Relaxed structures from a DFT study of interstitial B in InAl7N8 (Cm)

They can include metastable forms and reference structures, such as a clean host or a free molecule. Learned potentials proposed many of the starting structures, and made any amorphous part.

A periodic cell (Al28BIn4N32, charge +3), relaxed in r2SCAN:
65
Lattice="-5.0701 6.3149 5.4776 5.0701 6.3149 -5.4776 -5.1002 6.3149 -5.4806" pbc="T T T"
Al 0.071 11.209 -8.096
N -0.766 9.471 -7.642
Al -2.606 15.786 -7.351
Al -2.789 9.471 -7.285
Al -2.559 12.655 -7.299
N -0.628 12.676 -7.268
N -3.029 6.289 -5.457
N 1.913 6.309 -5.454
In -0.027 9.471 -5.487
N 2.07 9.471 -5.488
N -3.028 12.654 -5.458
N -3.144 15.786 -5.473
Al -0.049 6.294 -5.43
Al -5.142 9.472 -5.43
N -3.182 9.471 -5.447
Al -0.048 12.649 -5.43
N -0.697 7.783 -4.518
Al -2.58 7.885 -4.524
Al 2.513 7.893 -4.527
N -5.776 7.98 -4.463
N -5.776 10.963 -4.463
Al -2.58 11.057 -4.524
N -0.696 11.159 -4.518
Al -2.534 14.203 -4.522
N -5.789 14.504 -4.358
N -5.788 17.068 -4.359
B -5.914 15.786 -3.642
Al -0.026 7.876 -2.771
Al -0.026 11.067 -2.771
N -3.163 4.733 -2.699
Al -0.05 4.761 -2.7
N 1.871 4.763 -2.699
Al -5.108 7.934 -2.722
N -3.202 7.911 -2.717
N 1.876 7.881 -2.729
Al -5.108 11.009 -2.723
N -3.202 11.033 -2.718
N -3.163 14.208 -2.7
Al -4.998 14.048 -2.617
N -5.81 9.471 -1.97
N -0.721 6.351 -1.944
N -0.607 9.471 -1.878
N -0.72 12.592 -1.945
Al -2.487 3.156 -1.815
N -0.579 3.157 -1.798
Al -2.592 6.35 -1.821
Al -2.534 9.472 -1.839
Al -7.63 12.602 -1.82
N -5.699 12.582 -1.79
Al -2.591 12.592 -1.82
Al 0.102 9.472 -0.184
N -3.156 6.319 0.023
In -0.018 6.315 -0.003
In -5.125 9.471 -0.015
N -2.995 9.472 0.01
In -0.019 12.628 -0.004
Al -2.557 4.734 0.951
N -5.738 7.782 1.032
Al -2.692 7.883 0.955
Al -7.605 11.054 0.956
Al -2.692 11.06 0.955
N -5.739 11.16 1.032
N -3.194 4.747 2.749
Al -5.119 7.867 2.778
N -3.199 7.865 2.778

A periodic cell (Al28BIn4N32, charge +1), relaxed in r2SCAN:
65
Lattice="-5.0701 6.3149 5.4776 5.0701 6.3149 -5.4776 -5.1002 6.3149 -5.4806" pbc="T T T"
Al 0.074 11.132 -8.118
N -0.697 9.459 -7.56
Al -2.697 9.459 -7.436
Al -2.554 12.647 -7.285
N -0.607 12.646 -7.272
Al -2.615 15.774 -7.339
Al -5.009 15.772 -5.569
N -3.158 9.46 -5.501
In -0.021 9.459 -5.493
N 2.087 9.46 -5.46
N -3.014 12.648 -5.451
N -3.131 15.774 -5.456
Al -0.021 6.276 -5.417
N 1.926 6.254 -5.417
Al -5.11 9.459 -5.448
Al -2.569 7.88 -4.557
Al -2.568 11.039 -4.556
N -0.681 7.769 -4.499
Al 2.524 7.863 -4.521
N -5.763 7.971 -4.473
N -5.763 10.947 -4.474
N -0.68 11.15 -4.499
Al -2.537 14.186 -4.502
N -5.746 14.448 -4.371
N -5.745 17.098 -4.37
B -6.278 15.777 -3.608
N -3.2 7.9 -2.751
N -3.148 4.726 -2.679
Al -0.065 4.766 -2.68
Al -5.105 7.914 -2.731
Al -0.025 7.866 -2.749
N 1.883 7.876 -2.718
Al -5.105 11.004 -2.731
N -3.2 11.02 -2.75
Al -0.025 11.052 -2.748
N -3.15 14.192 -2.678
N 1.809 4.825 -2.647
Al -4.999 14.099 -2.642
N -5.819 9.459 -1.983
N -0.742 6.352 -1.927
Al -2.538 9.46 -1.867
N -0.743 12.565 -1.926
Al -2.491 3.144 -1.794
N -0.595 3.144 -1.799
Al -2.608 6.358 -1.795
N -0.594 9.459 -1.841
Al -7.625 12.586 -1.808
N -5.679 12.586 -1.794
Al -2.609 12.561 -1.793
N -3.058 9.458 -0.096
In -0.021 6.335 0.017
In -5.144 9.458 -0.016
N -8.085 12.585 0.026
In -0.023 12.581 0.017
Al -5.09 6.328 0.061
N -3.143 6.349 0.057
Al -2.546 4.742 0.956
N -5.747 7.769 1.042
Al -2.622 8.002 1.036
Al -2.622 10.915 1.035
Al -7.606 11.046 0.975
N -5.746 11.149 1.041
N -3.187 4.727 2.76
Al -5.136 7.836 2.798
N -3.262 7.779 2.832

A periodic cell (Al28BIn4N32, charge -1), relaxed in r2SCAN:
65
Lattice="-5.0701 6.3149 5.4776 5.0701 6.3149 -5.4776 -5.1002 6.3149 -5.4806" pbc="T T T"
Al -0.053 11.056 -8.175
Al -2.567 15.646 -7.494
N -0.704 9.479 -7.386
Al -2.6 9.47 -7.252
Al -2.506 12.626 -7.262
N -0.587 12.651 -7.241
N -3.329 14.923 -5.92
N 2.163 9.478 -5.479
N -2.9 6.419 -5.428
Al 0.003 6.403 -5.429
Al -5.105 9.472 -5.421
N -3.161 9.454 -5.415
In 0.06 9.486 -5.446
N -2.937 12.439 -5.426
Al -0.019 12.618 -5.405
In -5.022 12.728 -5.427
In -5.003 18.813 -5.433
B -3.3 16.166 -5.289
Al 2.606 7.852 -4.608
N -5.695 7.969 -4.483
Al -2.525 7.951 -4.475
N -5.73 10.968 -4.461
Al -2.512 10.961 -4.471
Al -2.475 14.013 -4.527
N -0.657 7.838 -4.421
N -0.631 11.148 -4.417
N -5.839 14.352 -4.41
N -5.974 17.338 -4.342
N 1.923 7.776 -2.878
Al -5.082 7.889 -2.719
N -3.183 7.915 -2.673
Al 0.008 7.898 -2.673
Al -5.091 11.047 -2.716
N -3.189 11.029 -2.69
Al -0.007 11.05 -2.667
Al -5.106 14.246 -2.714
N -3.174 14.221 -2.742
N 1.891 4.741 -2.614
N -3.18 4.796 -2.617
Al 0.029 4.792 -2.609
N -5.776 9.464 -1.979
N -0.712 6.351 -1.883
N -0.694 12.625 -1.916
Al -2.489 3.178 -1.849
N -0.575 3.168 -1.799
Al -2.562 9.481 -1.776
N -0.669 9.488 -1.806
Al -7.564 12.622 -1.781
N -5.653 12.639 -1.801
Al -2.585 12.619 -1.823
Al -2.593 6.363 -1.73
In -5.236 9.535 0.047
N -3.162 12.658 -0.027
N -3.158 6.325 0.091
N -3.062 9.485 0.05
Al -0.24 9.57 0.083
Al -2.498 4.747 0.964
Al -2.598 7.916 1.01
Al -2.695 11.095 1.011
N -5.699 7.766 1.056
Al -7.432 11.292 1.132
N -5.556 11.301 1.116
N -3.146 4.713 2.795
Al -5.073 7.877 2.812
N -3.173 7.871 2.828

A periodic cell (Al28BIn4N32, charge -1, atomic moments summing to 1 μB), relaxed in r2SCAN:
65
Lattice="-5.0701 6.3149 5.4776 5.0701 6.3149 -5.4776 -5.1002 6.3149 -5.4806" pbc="T T T"
Al -0.023 11.041 -8.18
N -0.708 9.477 -7.394
Al -2.601 15.732 -7.413
Al -2.602 9.47 -7.257
Al -2.503 12.627 -7.282
N -0.589 12.637 -7.272
N -3.58 14.937 -5.848
N 1.937 6.321 -5.467
In 0.06 9.488 -5.455
N 2.161 9.475 -5.481
Al 0.013 6.382 -5.41
N -2.926 6.451 -5.418
Al -5.111 9.473 -5.424
N -3.165 9.476 -5.419
N -2.922 12.478 -5.441
Al -0.035 12.62 -5.421
In -5.022 12.691 -5.413
B -3.013 16.122 -5.326
Al 2.598 7.871 -4.576
N -5.703 7.972 -4.48
Al -2.52 7.973 -4.473
N -5.742 10.954 -4.457
Al -2.515 10.986 -4.482
Al -2.528 14.068 -4.49
N -0.646 7.836 -4.424
N -0.643 11.147 -4.438
N -5.869 14.298 -4.386
N -5.82 17.241 -4.422
Al -2.401 5.011 -4.327
N 1.936 7.822 -2.831
N 1.926 4.744 -2.658
Al -5.081 7.892 -2.721
N -3.176 7.928 -2.674
Al 0.018 7.908 -2.677
Al -5.101 11.036 -2.712
N -3.195 11.038 -2.694
Al -0.02 11.066 -2.697
Al -5.125 14.223 -2.694
N -3.199 14.207 -2.699
N -3.172 4.817 -2.587
Al 0.041 4.796 -2.627
N -5.777 9.45 -1.99
Al -2.49 3.181 -1.853
N -0.69 6.361 -1.879
N -0.705 12.628 -1.923
N -0.57 3.175 -1.804
Al -2.565 9.491 -1.776
N -0.667 9.504 -1.816
Al -7.577 12.608 -1.768
N -5.659 12.621 -1.776
Al -2.594 12.617 -1.808
Al -2.581 6.38 -1.725
Al -0.183 9.421 0.045
In -5.256 9.537 0.045
In -10.089 12.549 0.025
N -3.171 6.329 0.08
N -3.059 9.478 0.051
Al -2.512 4.751 0.955
N -5.722 7.757 1.048
Al -2.621 7.901 1.018
Al -2.594 11.056 0.987
N -5.599 11.297 1.123
N -3.173 4.747 2.753
Al -5.082 7.879 2.799
N -3.186 7.873 2.837

A periodic cell (Al28BIn4N32, charge -3), relaxed in r2SCAN:
65
Lattice="-5.0701 6.3149 5.4776 5.0701 6.3149 -5.4776 -5.1002 6.3149 -5.4806" pbc="T T T"
Al 0.011 10.981 -8.157
N -0.706 9.422 -7.406
Al -2.6 9.433 -7.287
Al -2.472 12.601 -7.346
N -0.576 12.586 -7.303
In 4.655 6.323 -5.481
In 0.108 9.233 -5.454
N -3.255 9.522 -5.531
N 2.26 9.554 -5.479
In -4.988 12.632 -5.539
N -2.889 12.603 -5.49
Al 0.003 12.596 -5.462
Al -5.075 15.714 -5.485
N -3.153 15.758 -5.459
Al -0.546 6.45 -5.354
N 1.026 7.128 -4.884
Al -2.471 10.977 -4.598
N -0.586 11.076 -4.551
Al -2.479 14.211 -4.58
Al -2.944 7.932 -4.493
Al 2.651 7.963 -4.457
N -5.717 11.018 -4.457
N -5.71 14.257 -4.478
N -5.543 8.14 -4.38
N -5.598 17.118 -4.423
N -1.165 7.956 -4.344
Al 0.097 7.763 -2.966
Al -0.008 4.742 -2.771
N -3.134 10.953 -2.828
Al 0.031 10.991 -2.788
N -3.165 14.225 -2.803
N -3.173 4.699 -2.665
N 1.913 4.685 -2.684
Al -5.06 11.06 -2.71
Al -5.087 14.183 -2.723
Al -5.112 7.93 -2.616
N -3.263 7.878 -2.587
N 2.042 7.915 -2.595
N -0.611 12.584 -2.126
N -0.665 6.298 -1.989
Al -2.53 12.586 -1.964
N -0.567 3.131 -1.867
Al -2.428 9.419 -1.854
N -0.511 9.419 -1.853
N -5.762 9.531 -1.901
Al -2.469 3.118 -1.83
Al -2.565 6.306 -1.824
Al -7.637 9.494 -1.78
Al -7.696 12.61 -1.826
N -5.773 12.628 -1.823
Al -0.048 3.239 0.004
N -3.119 6.288 0.028
N -2.856 9.349 0.002
In -4.943 9.617 0.015
N -8.22 12.606 -0.009
B -2.933 12.557 0.009
N -5.667 7.82 0.933
Al -2.479 7.82 0.947
Al -2.482 4.764 0.955
Al -2.408 10.911 1.004
Al -7.774 11.035 0.963
N -5.903 11.152 1.037
N -3.14 4.719 2.745
Al -5.048 7.866 2.693
N -3.149 7.869 2.736

A periodic cell (Al28BIn4N32, charge -2, atomic moments summing to 0.6 μB), relaxed in r2SCAN:
65
Lattice="-5.0701 6.3149 5.4776 5.0701 6.3149 -5.4776 -5.1002 6.3149 -5.4806" pbc="T T T"
Al 0.017 10.985 -8.142
N -0.709 9.424 -7.402
Al -2.601 9.426 -7.285
Al -2.496 12.607 -7.342
N -0.589 12.595 -7.302
Al -2.588 15.797 -7.27
In 0.115 9.27 -5.457
N -3.243 9.48 -5.513
N 2.242 9.57 -5.473
In -5.005 12.623 -5.498
N -2.905 12.604 -5.491
Al -0.013 12.603 -5.453
N -3.146 15.764 -5.457
Al -0.469 6.447 -5.39
Al -5.068 15.723 -5.448
N 1.151 7.165 -5.231
Al -2.488 10.971 -4.615
Al -2.489 14.208 -4.574
Al -2.823 7.924 -4.483
N -5.725 10.986 -4.464
N -0.609 11.085 -4.538
N -5.717 14.268 -4.46
Al 2.587 7.975 -4.43
N -5.651 8.087 -4.404
N -5.587 17.135 -4.408
N -1.034 7.918 -4.324
N -3.16 10.934 -2.857
Al -0.019 7.857 -2.778
Al 0.027 11.004 -2.784
N -3.152 14.206 -2.791
N -3.165 4.7 -2.667
Al -0.013 4.75 -2.746
N 1.908 4.691 -2.677
Al -5.11 7.911 -2.652
Al -5.083 11.038 -2.723
Al -5.08 14.173 -2.698
N -3.249 7.887 -2.611
N 1.929 7.903 -2.62
Al -2.502 12.536 -2.055
N -0.596 12.599 -2.112
N -0.688 6.301 -1.95
N -0.567 3.135 -1.856
N -5.78 9.496 -1.92
Al -2.471 3.12 -1.825
Al -2.584 6.303 -1.806
Al -2.472 9.453 -1.826
N -0.553 9.459 -1.803
Al -7.683 12.607 -1.832
N -5.774 12.599 -1.839
B -2.897 12.506 -0.089
Al -0.053 3.2 0.014
N -3.134 6.31 0.036
N -2.892 9.401 0.027
In -4.99 9.581 0.014
N -8.171 12.618 0.004
In -0.297 12.614 -0.017
N -5.684 7.813 0.95
Al -2.488 4.776 0.958
Al -2.491 7.846 0.954
Al -2.37 10.928 1.046
Al -7.73 11.04 0.97
N -5.848 11.175 1.035
N -3.151 4.715 2.748
Al -5.043 7.881 2.699
N -3.149 7.869 2.741

A periodic cell (Al28BIn4N32, atomic moments summing to 0.5 μB), relaxed in r2SCAN:
65
Lattice="-5.0701 6.3149 5.4776 5.0701 6.3149 -5.4776 -5.1002 6.3149 -5.4806" pbc="T T T"
Al -0.034 11.041 -8.177
Al -2.592 15.678 -7.492
N -0.706 9.472 -7.4
Al -2.599 9.465 -7.262
Al -2.502 12.603 -7.283
N -0.589 12.636 -7.261
N -3.444 15.049 -5.814
N 1.934 6.324 -5.477
In 0.045 9.49 -5.457
N 2.148 9.471 -5.465
N -2.953 12.482 -5.451
Al 0.02 6.386 -5.43
N -2.918 6.457 -5.432
Al -5.112 9.465 -5.418
N -3.168 9.479 -5.425
Al -0.031 12.622 -5.415
In -5.053 12.655 -5.426
B -3.191 16.244 -5.257
Al 2.59 7.858 -4.579
N -5.712 7.972 -4.466
Al -2.527 7.982 -4.483
Al -2.525 10.988 -4.485
Al -2.506 14.012 -4.494
N -0.655 7.827 -4.437
N -5.749 10.939 -4.442
N -0.647 11.156 -4.431
N -5.832 14.298 -4.411
N -5.848 17.258 -4.405
Al -2.355 5.086 -4.299
N 1.914 7.792 -2.821
N 1.919 4.735 -2.656
Al -5.088 7.891 -2.711
N -3.184 7.92 -2.676
Al -0.007 7.882 -2.698
Al -5.101 11.039 -2.703
N -3.195 11.034 -2.693
Al -0.019 11.061 -2.688
Al -5.108 14.228 -2.705
N -3.178 14.223 -2.723
N -3.173 4.797 -2.605
Al 0.041 4.779 -2.629
N -0.711 6.34 -1.895
N -5.799 9.458 -1.948
N -0.699 12.626 -1.921
Al -2.484 3.179 -1.829
N -0.571 3.169 -1.797
Al -2.554 9.484 -1.796
N -0.654 9.481 -1.827
Al -7.567 12.634 -1.78
N -5.653 12.63 -1.79
Al -2.587 12.619 -1.812
Al -2.598 6.369 -1.718
Al -0.249 9.45 0.03
In -5.169 9.527 0.05
N -3.011 9.473 0.042
In -10.087 12.545 0.033
N -3.168 6.323 0.092
Al -2.517 4.742 0.969
N -5.726 7.778 1.043
Al -2.592 7.895 1.016
Al -2.606 11.069 0.993
N -5.577 11.28 1.102
N -3.161 4.726 2.8
Al -5.08 7.878 2.802
N -3.179 7.872 2.821

A periodic cell (Al28BIn4N32, charge +2, atomic moments summing to 0.5 μB), relaxed in r2SCAN:
65
Lattice="-5.0701 6.3149 5.4776 5.0701 6.3149 -5.4776 -5.1002 6.3149 -5.4806" pbc="T T T"
Al 0.064 11.167 -8.117
N -0.751 9.472 -7.595
Al -2.735 9.471 -7.336
Al -2.553 12.653 -7.299
N -0.616 12.662 -7.276
Al -2.61 15.786 -7.347
N -3.174 9.471 -5.471
In -0.019 9.471 -5.5
N 2.084 9.471 -5.477
N -3.018 12.655 -5.461
N -3.142 15.786 -5.467
Al -0.039 6.292 -5.428
N 1.916 6.294 -5.443
Al -5.129 9.471 -5.44
Al -0.039 12.65 -5.429
N -0.688 7.785 -4.511
Al -2.573 7.889 -4.541
Al 2.522 7.885 -4.526
N -5.767 7.979 -4.471
N -5.767 10.964 -4.471
Al -2.573 11.054 -4.541
N -0.688 11.158 -4.512
Al -2.535 14.201 -4.516
N -5.782 14.475 -4.373
N -5.782 17.097 -4.373
B -6.147 15.786 -3.634
Al -0.026 7.877 -2.762
Al -0.026 11.065 -2.763
N -3.161 4.732 -2.695
Al -0.051 4.767 -2.695
N 1.85 4.789 -2.684
Al -5.106 7.928 -2.729
N -3.199 7.91 -2.734
N 1.88 7.883 -2.726
Al -5.106 11.015 -2.729
N -3.199 11.033 -2.734
N -3.161 14.211 -2.695
Al -5.006 14.091 -2.64
N -5.813 9.471 -1.978
N -0.729 6.354 -1.939
Al -2.534 9.471 -1.851
N -0.598 9.472 -1.857
N -0.729 12.589 -1.939
Al -2.487 3.157 -1.809
N -0.585 3.156 -1.803
Al -2.6 6.355 -1.813
Al -7.623 12.604 -1.821
N -5.686 12.596 -1.798
Al -2.6 12.588 -1.813
Al 0.09 9.471 -0.128
N -3.154 6.334 0.035
In -0.017 6.335 0.005
In -5.13 9.471 -0.018
N -3.024 9.471 -0.039
N -8.088 12.602 0.017
In -0.017 12.608 0.005
Al -2.548 4.743 0.951
N -5.742 7.783 1.033
Al -2.653 7.928 0.976
Al -2.653 11.014 0.976
Al -7.605 11.056 0.961
N -5.742 11.16 1.034
N -3.19 4.745 2.752
N -3.22 7.839 2.793
Al -5.121 7.861 2.783

A periodic cell (Al28BIn4N32, atomic moments summing to 0.5 μB), relaxed in r2SCAN:
65
Lattice="-5.0701 6.3149 5.4776 5.0701 6.3149 -5.4776 -5.1002 6.3149 -5.4806" pbc="T T T"
Al 0.057 10.982 -8.147
N -0.695 9.421 -7.405
Al -2.478 12.589 -7.362
N -0.559 12.595 -7.314
Al -2.588 15.779 -7.312
Al -2.589 9.394 -7.238
N 1.52 6.982 -5.824
Al -0.296 6.372 -5.508
In 0.07 9.43 -5.453
Al -5.091 9.477 -5.458
N 2.174 9.555 -5.474
In -5.019 12.594 -5.5
N -2.916 12.606 -5.509
Al -0.011 12.604 -5.451
Al -5.031 15.698 -5.461
N -3.11 15.763 -5.49
N -3.162 9.452 -5.434
B 2.181 6.002 -5.184
Al -2.482 14.205 -4.6
Al -2.604 7.889 -4.492
N -5.679 8.027 -4.46
Al 2.614 8.016 -4.488
N -5.718 10.936 -4.474
Al -2.515 11.022 -4.548
N -0.647 11.139 -4.466
N -5.722 14.257 -4.478
N -0.749 7.811 -4.433
N -5.564 17.108 -4.412
N -3.155 14.268 -2.837
N 1.937 4.646 -2.651
N -3.124 4.706 -2.701
Al 0.018 4.729 -2.741
Al -5.066 7.894 -2.704
N -3.17 7.893 -2.681
Al -0.011 7.862 -2.732
N 1.911 7.878 -2.72
Al -5.097 11.012 -2.734
N -3.174 11.022 -2.723
Al -0.01 11.043 -2.722
Al -5.077 14.191 -2.739
N -0.671 6.291 -1.965
N -5.771 9.455 -1.953
N -0.723 12.617 -1.952
Al -2.605 12.677 -2.015
N -5.744 12.593 -1.883
Al -2.46 3.15 -1.833
N -0.55 3.136 -1.828
Al -2.562 6.296 -1.816
Al -2.469 9.45 -1.801
N -0.555 9.454 -1.808
Al -7.637 12.593 -1.84
N -3.136 6.269 0.02
N -2.904 9.301 0.02
In -4.997 9.494 -0.003
N -8.058 12.611 0.01
In -0.061 12.567 0.05
Al -2.491 4.758 0.958
N -5.685 7.776 0.991
Al -2.498 7.773 0.962
Al -7.625 11.021 0.955
N -5.733 11.168 0.996
Al -2.311 10.67 1.133
Al -5.068 7.864 2.747
N -3.172 4.726 2.753
N -3.16 7.84 2.768

A periodic cell (Al28BIn4N32, charge -1, atomic moments summing to 1.1 μB), relaxed in r2SCAN:
65
Lattice="-5.0701 6.3149 5.4776 5.0701 6.3149 -5.4776 -5.1002 6.3149 -5.4806" pbc="T T T"
Al -0.032 11.025 -8.15
N -0.718 9.454 -7.408
Al -2.601 9.458 -7.287
Al -2.5 12.64 -7.337
N -0.587 12.643 -7.296
N -3.058 6.31 -5.458
In 4.862 6.337 -5.478
B 2.206 6.517 -5.477
In 0.062 9.383 -5.466
N -3.143 9.48 -5.461
In -5.021 12.628 -5.48
N -2.92 12.633 -5.49
N -3.213 15.778 -5.461
Al -5.067 9.518 -5.43
N 2.16 9.577 -5.445
Al -0.021 12.634 -5.439
Al -2.496 11.035 -4.568
Al -2.513 14.244 -4.573
Al -2.623 7.893 -4.503
N -0.625 11.123 -4.504
N -5.725 14.282 -4.459
N -0.738 7.758 -4.439
N -5.61 8.105 -4.392
Al 2.688 8.109 -4.398
N -5.717 10.974 -4.445
N -5.697 17.189 -4.423
N -3.139 11.029 -2.778
Al 0.03 11.037 -2.763
N -3.173 14.257 -2.781
Al -0.044 4.741 -2.718
N 1.896 4.726 -2.684
Al -5.05 7.943 -2.654
N -3.16 7.908 -2.675
Al -0.006 7.87 -2.726
N 1.917 7.934 -2.653
Al -5.072 11.072 -2.688
Al -5.102 14.212 -2.716
N -3.225 4.718 -2.634
N -0.597 12.626 -2.073
Al -2.482 12.652 -2.024
N -0.693 6.314 -1.938
N -5.769 9.51 -1.907
N -0.565 3.145 -1.785
Al -2.483 3.151 -1.8
Al -2.588 6.311 -1.798
Al -7.662 9.51 -1.775
Al -2.475 9.473 -1.819
N -0.566 9.474 -1.831
Al -7.675 12.641 -1.827
N -5.776 12.652 -1.842
N -3.142 6.312 0.041
N -2.873 9.341 0.008
Al -0.032 9.435 0.029
In -4.983 9.578 0.039
N -3.813 11.81 -0.047
Al -5.489 12.518 0.059
Al -2.492 4.794 0.973
N -5.71 7.816 0.979
Al -2.491 7.834 0.968
Al -2.5 10.912 1.001
Al -7.798 11.019 1.006
N -5.982 11.059 1.131
Al -5.051 7.909 2.719
N -3.147 4.744 2.763
N -3.161 7.898 2.755

A periodic cell (Al28BIn4N32, charge -2, atomic moments summing to 0.5 μB), relaxed in r2SCAN:
65
Lattice="-5.0701 6.3149 5.4776 5.0701 6.3149 -5.4776 -5.1002 6.3149 -5.4806" pbc="T T T"
Al -0.051 10.979 -8.231
Al -2.605 15.83 -7.468
N -0.709 9.423 -7.427
Al 2.573 9.405 -7.404
Al -2.606 9.427 -7.298
Al -2.505 12.613 -7.3
N -0.59 12.589 -7.319
N -3.488 16.709 -5.995
N -2.917 6.472 -5.463
N -3.162 9.445 -5.462
In 0.073 9.419 -5.494
N 2.173 9.423 -5.548
N -2.894 12.458 -5.47
Al -0.003 12.5 -5.462
In -4.983 12.747 -5.491
In -5.003 18.795 -5.463
B -3.172 15.41 -5.395
Al 2.571 7.833 -4.582
N -5.687 10.951 -4.55
N -0.631 7.763 -4.469
N -5.729 7.938 -4.519
Al -2.508 7.943 -4.513
Al -2.519 10.944 -4.515
N -0.648 11.052 -4.455
Al -2.41 13.957 -4.418
N -5.943 14.248 -4.415
N -5.857 17.185 -4.446
N -3.195 4.698 -2.765
N 1.911 7.848 -2.787
Al -5.101 7.867 -2.767
Al -5.089 11.014 -2.778
Al -5.121 14.166 -2.752
Al -0.011 4.712 -2.724
N 1.889 4.713 -2.693
Al -0.007 7.846 -2.721
N -3.195 7.876 -2.734
N -3.184 10.976 -2.719
Al 0.027 10.985 -2.702
N -3.186 14.084 -2.653
N -5.787 9.452 -2.051
N -0.703 6.275 -1.965
N -0.577 3.1 -1.856
Al -2.595 6.286 -1.868
N -0.678 9.397 -1.851
N -0.703 12.535 -1.918
Al -2.57 9.417 -1.803
Al -2.589 12.527 -1.781
Al -7.588 12.562 -1.826
N -5.666 12.568 -1.825
N -3.158 6.257 -0.064
Al -0.006 3.121 0.004
In -5.323 9.355 0.001
N -3.111 9.417 0.009
Al -0.117 9.383 0.024
Al -5.106 12.6 0.018
N -3.167 12.569 0.031
Al -2.458 4.729 0.819
Al -7.59 11.138 0.901
Al -2.674 7.83 0.959
Al -2.614 10.978 0.96
N -5.719 11.154 1.006
N -5.588 7.579 1.083
N -3.134 4.78 2.54
Al -5.048 7.781 2.816
N -3.178 7.835 2.812

A periodic cell (Al56BIn8N64, charge +3), relaxed in r2SCAN:
129
Lattice="-10.1702 -6.3149 -0.003 10.1702 -6.3149 0.003 0.0301 -6.3149 10.9582" pbc="T T T"
N -2.942 -9.472 0.008
Al -0.021 -9.472 0.03
N 1.926 -9.472 0.03
N -8.081 -6.338 0.018
Al -5.112 -6.323 0.024
N -3.138 -6.318 0.023
N 2.089 -6.292 0.02
Al 5.059 -6.306 0.027
N 7.032 -6.312 0.026
N -2.994 -3.157 0.004
N 1.968 -3.158 0.01
Al 7.49 -7.882 0.946
Al -2.681 -4.747 0.943
Al 2.544 -11.053 0.961
Al -2.537 -11.041 0.965
N -0.65 -10.963 1.025
N -0.65 -7.982 1.025
Al -7.577 -7.889 0.953
Al -2.537 -7.903 0.965
Al 2.544 -7.892 0.961
N -5.72 -7.786 1.012
N 4.429 -7.769 1.01
N -5.742 -4.86 1.007
N 4.449 -4.844 1.016
Al 2.593 -4.741 0.956
N -0.675 -4.432 1.123
N -0.675 -1.883 1.122
B -0.799 -3.158 1.847
N -3.169 -11.066 2.763
Al 5.054 -11.08 2.76
Al 0.012 -11.003 2.768
N 1.921 -11.034 2.77
N -8.223 -7.897 2.768
Al -5.077 -7.879 2.759
N -3.169 -7.879 2.763
Al 0.011 -7.942 2.768
N 1.92 -7.912 2.77
Al 5.054 -7.865 2.76
N 6.984 -7.87 2.766
N -3.186 -4.761 2.762
Al 5.093 -4.75 2.762
N 1.947 -4.733 2.771
Al 0.118 -14.048 2.859
Al 0.118 -4.898 2.859
N -0.72 -3.158 3.316
N -0.707 -9.473 3.528
N -5.773 -6.321 3.528
N 4.397 -6.309 3.531
Al -2.512 -12.609 3.665
N -0.58 -12.586 3.688
Al 2.534 -12.603 3.676
Al -7.536 -9.472 3.661
N -5.643 -9.472 3.663
Al -2.596 -9.473 3.661
Al 2.607 -9.473 3.662
N 4.537 -9.472 3.666
Al 7.418 -9.473 3.669
N -0.58 -6.359 3.688
Al -2.512 -6.336 3.665
Al 2.534 -6.342 3.676
In 0.009 -15.787 5.493
In -5.063 -12.621 5.489
N -2.954 -12.627 5.486
Al 0.003 -12.605 5.539
N 1.943 -12.626 5.505
N -8.073 -9.472 5.461
Al -5.086 -9.472 5.518
N -3.142 -9.472 5.505
In 0.032 -9.472 5.478
N 2.145 -9.472 5.486
Al 5.064 -9.472 5.531
N 7.045 -9.472 5.508
In -5.063 -6.323 5.489
N -2.953 -6.318 5.485
Al 0.003 -6.339 5.539
N 1.943 -6.319 5.505
Al -2.534 -14.194 6.437
Al 2.557 -14.204 6.436
Al -7.613 -11.055 6.433
Al 7.636 -11.065 6.44
Al -2.53 -11.046 6.433
Al 2.575 -11.048 6.435
Al -2.53 -7.898 6.432
Al 2.575 -7.897 6.435
N -0.648 -14.094 6.473
N -0.651 -11.156 6.491
N -5.744 -10.931 6.488
N 4.45 -10.941 6.498
N -5.744 -8.013 6.488
N 4.449 -8.003 6.498
N -0.651 -7.788 6.491
N -0.649 -4.849 6.472
N -3.152 -14.223 8.242
Al 0.005 -14.192 8.236
N 1.91 -14.184 8.243
Al 5.078 -14.227 8.231
N -8.26 -11.076 8.24
Al 0.02 -11.074 8.204
N 1.926 -11.063 8.243
Al 10.175 -11.067 8.238
Al -5.093 -11.032 8.228
N -3.174 -11.032 8.24
Al 5.103 -11.038 8.236
N 7.019 -11.036 8.245
N -3.174 -7.912 8.24
Al 0.02 -7.872 8.205
N 1.926 -7.883 8.243
Al 5.103 -7.907 8.236
N -0.696 -12.608 9.012
N -5.797 -9.472 8.986
N 4.424 -9.472 9.001
N -0.696 -6.337 9.012
Al -2.475 -15.787 9.13
N -0.555 -15.787 9.142
Al 2.489 -15.787 9.125
Al -7.564 -12.635 9.124
N -5.646 -12.63 9.147
Al -2.593 -12.623 9.116
Al 2.607 -12.625 9.127
N 4.525 -12.628 9.15
Al 7.577 -12.636 9.119
Al -2.509 -9.472 9.114
N -0.571 -9.473 9.1
Al 2.558 -9.473 9.094
Al 0.147 -9.473 10.784
In -5.021 -15.787 10.948
In 5.066 -15.787 10.936
In 0.027 -12.635 10.946
In 0.027 -6.31 10.946
